Relaxed structures: NiAl(110) on Si-ended Ti3SiC2(0001) (312 MAX structure)

The metal film is strained to fit the substrate, and the learned potential PET-MAD placed it. DFT then relaxed the substrate's upper half and the film's two nearest planes, with the rest of the film rigid.

The substrate's slab alone (44 C, 22 Si and 66 Ti atoms), relaxed in r2SCAN+rVV10:
132
Lattice="-7.6538 2.6514 0 -3.0615 -10.6054 0 0 0 34.9124" pbc="T T F"
Ti -6.122 -8.837 5.5
Ti -3.06 -8.837 5.5
Ti -7.653 -6.185 5.5
Ti -4.591 -6.185 5.5
Ti -9.184 -3.534 5.5
Ti -6.122 -3.534 5.5
Ti -3.06 -3.534 5.5
Ti -7.653 -0.883 5.5
Ti -4.591 -0.883 5.5
Ti -1.53 -0.883 5.5
Ti -6.122 1.769 5.5
C -4.591 -9.721 6.531
C -9.184 -7.069 6.531
C -6.122 -7.069 6.531
C -3.061 -7.069 6.531
C -7.653 -4.418 6.531
C -4.591 -4.418 6.531
C -1.53 -4.418 6.531
C -6.122 -1.767 6.531
C -3.061 -1.767 6.531
C -7.653 0.885 6.531
C -4.591 0.885 6.531
Ti -7.653 -7.953 7.865
Ti -4.591 -7.953 7.865
Ti -9.184 -5.302 7.865
Ti -6.122 -5.302 7.865
Ti -3.061 -5.302 7.865
Ti -7.653 -2.651 7.865
Ti -4.592 -2.651 7.865
Ti -1.53 -2.651 7.865
Ti -6.122 0.001 7.865
Ti -3.061 0.001 7.865
Ti 0.001 0.001 7.865
C -6.123 -8.837 9.128
C -3.061 -8.837 9.128
C -7.653 -6.186 9.128
C -4.592 -6.186 9.128
C -9.184 -3.534 9.128
C -6.123 -3.534 9.128
C -3.061 -3.534 9.128
C -7.653 -0.883 9.128
C -4.592 -0.883 9.128
C -1.53 -0.883 9.128
C -6.123 1.768 9.128
Ti -4.592 -9.721 10.231
Ti -9.184 -7.07 10.231
Ti -6.123 -7.07 10.231
Ti -3.061 -7.07 10.231
Ti -7.654 -4.418 10.231
Ti -4.592 -4.418 10.231
Ti -1.531 -4.418 10.231
Ti -6.123 -1.767 10.231
Ti -3.061 -1.767 10.231
Ti -7.654 0.884 10.231
Ti -4.592 0.884 10.231
Si -7.654 -7.954 12.272
Si -4.592 -7.954 12.272
Si -9.185 -5.303 12.272
Si -6.123 -5.303 12.272
Si -3.062 -5.303 12.272
Si -7.654 -2.651 12.272
Si -4.592 -2.651 12.272
Si -1.531 -2.651 12.272
Si -6.123 0 12.272
Si -3.062 0 12.272
Si 0 0 12.272
Ti -4.592 -9.716 14.297
Ti -9.181 -7.065 14.304
Ti -6.127 -7.068 14.31
Ti -3.063 -7.072 14.307
Ti -7.652 -4.424 14.307
Ti -4.596 -4.425 14.301
Ti -1.532 -4.423 14.293
Ti -6.122 -1.773 14.296
Ti -3.063 -1.765 14.291
Ti -7.651 0.882 14.296
Ti -4.592 0.889 14.296
C -6.123 -8.833 15.411
C -3.062 -8.834 15.412
C -7.649 -6.185 15.425
C -4.598 -6.186 15.419
C -9.182 -3.537 15.408
C -6.124 -3.542 15.412
C -3.064 -3.54 15.394
C -7.651 -0.887 15.397
C -4.593 -0.885 15.396
C -1.531 -0.88 15.394
C -6.122 1.772 15.404
Ti -10.71 -7.953 16.654
Ti -7.653 -7.947 16.711
Ti -4.604 -7.947 16.688
Ti -9.176 -5.303 16.689
Ti -6.125 -5.309 16.713
Ti -3.065 -5.301 16.687
Ti -7.652 -2.656 16.676
Ti -4.584 -2.653 16.678
Ti -1.541 -2.657 16.66
Ti -6.111 0.002 16.666
Ti -3.071 0.007 16.674
C -4.622 -9.724 17.942
C -1.534 -4.404 17.936
C -6.106 -1.766 17.944
C -3.06 -1.774 17.944
C -9.165 -7.07 17.956
C -3.054 -7.067 17.956
C -7.644 -4.412 18.047
C -4.593 -4.423 17.968
C -7.667 0.864 17.954
C -4.593 0.891 17.968
C -6.142 -7.062 18.084
Ti -3.068 -8.887 18.992
Ti -7.636 -0.904 19
Ti -1.52 -0.886 18.999
Ti -6.13 -8.848 19.11
Ti -4.542 -6.201 19.098
Ti -9.209 -3.494 19.066
Ti -6.06 -3.513 19.051
Ti -3.058 -3.527 19.093
Ti -4.574 -0.875 19.069
Ti -6.156 1.764 19.061
Ti -7.713 -6.146 19.166
Si -9.806 -5.045 21.11
Si -0.22 -0.07 21.105
Si -4.356 -8.571 21.248
Si -2.981 -5.438 21.207
Si -5.267 -4.823 21.206
Si -4.515 0.93 21.219
Si -8.6 -7.559 21.305
Si -1.228 -3.915 21.263
Si -4.687 -2.543 21.288
Si -2.382 -1.889 21.266
Si -6.19 -0.728 21.265

The substrate's slab alone (44 C, 22 Si and 66 Ti atoms), relaxed in r2SCAN+rVV10:
132
Lattice="-7.6538 2.6514 0 -3.0615 -10.6054 0 0 0 34.9124" pbc="T T F"
Ti -6.122 -8.837 5.5
Ti -3.06 -8.837 5.5
Ti -7.653 -6.185 5.5
Ti -4.591 -6.185 5.5
Ti -9.184 -3.534 5.5
Ti -6.122 -3.534 5.5
Ti -3.06 -3.534 5.5
Ti -7.653 -0.883 5.5
Ti -4.591 -0.883 5.5
Ti -1.53 -0.883 5.5
Ti -6.122 1.769 5.5
C -4.591 -9.721 6.531
C -9.184 -7.069 6.531
C -6.122 -7.069 6.531
C -3.061 -7.069 6.531
C -7.653 -4.418 6.531
C -4.591 -4.418 6.531
C -1.53 -4.418 6.531
C -6.122 -1.767 6.531
C -3.061 -1.767 6.531
C -7.653 0.885 6.531
C -4.591 0.885 6.531
Ti -7.653 -7.953 7.865
Ti -4.591 -7.953 7.865
Ti -9.184 -5.302 7.865
Ti -6.122 -5.302 7.865
Ti -3.061 -5.302 7.865
Ti -7.653 -2.651 7.865
Ti -4.592 -2.651 7.865
Ti -1.53 -2.651 7.865
Ti -6.122 0.001 7.865
Ti -3.061 0.001 7.865
Ti 0.001 0.001 7.865
C -6.123 -8.837 9.128
C -3.061 -8.837 9.128
C -7.653 -6.186 9.128
C -4.592 -6.186 9.128
C -9.184 -3.534 9.128
C -6.123 -3.534 9.128
C -3.061 -3.534 9.128
C -7.653 -0.883 9.128
C -4.592 -0.883 9.128
C -1.53 -0.883 9.128
C -6.123 1.768 9.128
Ti -4.592 -9.721 10.231
Ti -9.184 -7.07 10.231
Ti -6.123 -7.07 10.231
Ti -3.061 -7.07 10.231
Ti -7.654 -4.418 10.231
Ti -4.592 -4.418 10.231
Ti -1.531 -4.418 10.231
Ti -6.123 -1.767 10.231
Ti -3.061 -1.767 10.231
Ti -7.654 0.884 10.231
Ti -4.592 0.884 10.231
Si -7.654 -7.954 12.272
Si -4.592 -7.954 12.272
Si -9.185 -5.303 12.272
Si -6.123 -5.303 12.272
Si -3.062 -5.303 12.272
Si -7.654 -2.651 12.272
Si -4.592 -2.651 12.272
Si -1.531 -2.651 12.272
Si -6.123 0 12.272
Si -3.062 0 12.272
Si 0 0 12.272
Ti -4.592 -9.722 14.297
Ti -9.185 -7.07 14.297
Ti -6.123 -7.07 14.297
Ti -3.062 -7.07 14.297
Ti -7.654 -4.419 14.297
Ti -4.592 -4.419 14.297
Ti -1.531 -4.419 14.297
Ti -6.123 -1.768 14.297
Ti -3.062 -1.768 14.297
Ti -7.654 0.884 14.297
Ti -4.592 0.884 14.297
C -6.123 -8.838 15.407
C -3.062 -8.838 15.407
C -7.654 -6.186 15.407
C -4.592 -6.186 15.407
C -9.185 -3.535 15.407
C -6.123 -3.535 15.407
C -3.062 -3.535 15.407
C -7.654 -0.884 15.407
C -4.592 -0.884 15.407
C -1.531 -0.884 15.407
C -6.123 1.768 15.407
Ti -7.654 -7.954 16.686
Ti -4.592 -7.954 16.686
Ti -9.185 -5.303 16.686
Ti -6.123 -5.303 16.686
Ti -3.061 -5.303 16.686
Ti -7.654 -2.651 16.686
Ti -4.592 -2.651 16.686
Ti -1.531 -2.651 16.686
Ti -6.123 0 16.686
Ti -3.061 0 16.686
Ti 0 0 16.686
C -4.592 -9.721 17.97
C -9.185 -7.07 17.97
C -6.123 -7.07 17.97
C -3.062 -7.07 17.97
C -7.654 -4.419 17.97
C -4.592 -4.419 17.97
C -1.531 -4.419 17.97
C -6.123 -1.767 17.97
C -3.062 -1.767 17.97
C -7.654 0.884 17.97
C -4.592 0.884 17.97
Ti -6.123 -8.838 19.074
Ti -3.062 -8.838 19.074
Ti -7.654 -6.186 19.074
Ti -4.593 -6.186 19.074
Ti -9.185 -3.535 19.074
Ti -6.123 -3.535 19.074
Ti -3.062 -3.535 19.074
Ti -7.654 -0.884 19.074
Ti -4.593 -0.884 19.074
Ti -1.531 -0.884 19.074
Ti -6.123 1.768 19.074
Si -3.063 -10.604 21.218
Si -7.655 -7.952 21.218
Si -4.594 -7.952 21.218
Si -9.186 -5.301 21.218
Si -6.125 -5.301 21.218
Si -3.063 -5.301 21.218
Si -7.655 -2.65 21.218
Si -4.594 -2.65 21.218
Si -1.532 -2.65 21.218
Si -6.125 0.002 21.218
Si -3.063 0.002 21.218

The strained film alone (32 Al and 32 Ni atoms), relaxed in r2SCAN+rVV10:
64
Lattice="-7.6538 2.6514 0 -3.0615 -10.6054 0 0 0 34.9124" pbc="T T F"
Al -4.726 -7.813 23.356
Al -8.553 -6.487 23.356
Al -3.96 -5.162 23.356
Al -7.787 -3.836 23.356
Al -3.195 -2.51 23.356
Al -7.022 -1.184 23.356
Al -2.43 0.141 23.356
Al -6.256 1.467 23.356
Ni -3.195 -9.802 23.556
Ni -7.022 -8.476 23.556
Ni -2.43 -7.15 23.556
Ni -6.256 -5.825 23.556
Ni -1.664 -4.499 23.556
Ni -5.491 -3.173 23.556
Ni -0.899 -1.848 23.556
Ni -4.726 -0.522 23.556
Ni -5.109 -9.139 25.522
Al -2.813 -8.476 25.501
Ni -8.936 -7.813 25.522
Al -6.64 -7.15 25.501
Ni -4.344 -6.487 25.522
Al -2.048 -5.824 25.501
Ni -8.171 -5.162 25.522
Al -5.875 -4.499 25.501
Ni -3.578 -3.836 25.522
Al -1.282 -3.173 25.501
Ni -7.405 -2.51 25.522
Al -5.109 -1.847 25.501
Ni -2.813 -1.185 25.522
Al -0.517 -0.522 25.501
Ni -6.64 0.141 25.522
Al -4.344 0.804 25.501
Ni -3.197 -9.801 27.551
Ni -7.024 -8.476 27.551
Al -4.727 -7.813 27.551
Ni -2.431 -7.15 27.551
Al -8.554 -6.487 27.551
Ni -6.258 -5.824 27.551
Al -3.962 -5.161 27.551
Ni -1.666 -4.498 27.551
Al -7.789 -3.836 27.551
Ni -5.493 -3.173 27.551
Al -3.197 -2.51 27.551
Ni -0.901 -1.847 27.551
Al -7.024 -1.184 27.551
Ni -4.727 -0.521 27.551
Al -2.431 0.141 27.551
Al -6.258 1.467 27.551
Ni -5.11 -9.138 29.571
Al -2.814 -8.476 29.571
Ni -8.937 -7.813 29.571
Al -6.641 -7.15 29.571
Ni -4.345 -6.487 29.571
Al -2.049 -5.824 29.571
Ni -8.172 -5.161 29.571
Al -5.875 -4.498 29.571
Ni -3.579 -3.836 29.571
Al -1.283 -3.173 29.571
Ni -7.406 -2.51 29.571
Al -5.11 -1.847 29.571
Ni -2.814 -1.184 29.571
Al -0.518 -0.521 29.571
Ni -6.641 0.141 29.571
Al -4.345 0.804 29.571
